Relaxed crystal structures

Na3V3O8 (P-3m1), relaxed in r2SCAN+U:
{"group": "P-3m1", "cell": {"a": 5.507, "c": 6.73}, "sites": [["Na", "1a", 0, 0, 0], ["Na", "2d", "1/3", "2/3", 0.3459], ["V", "1b", 0, 0, 0.5], ["V", "2d", "1/3", "2/3", 0.7773], ["O", "2d", "1/3", "2/3", 0.0219], ["O", "6i", 0.1659, 0.8341, 0.6779]]}
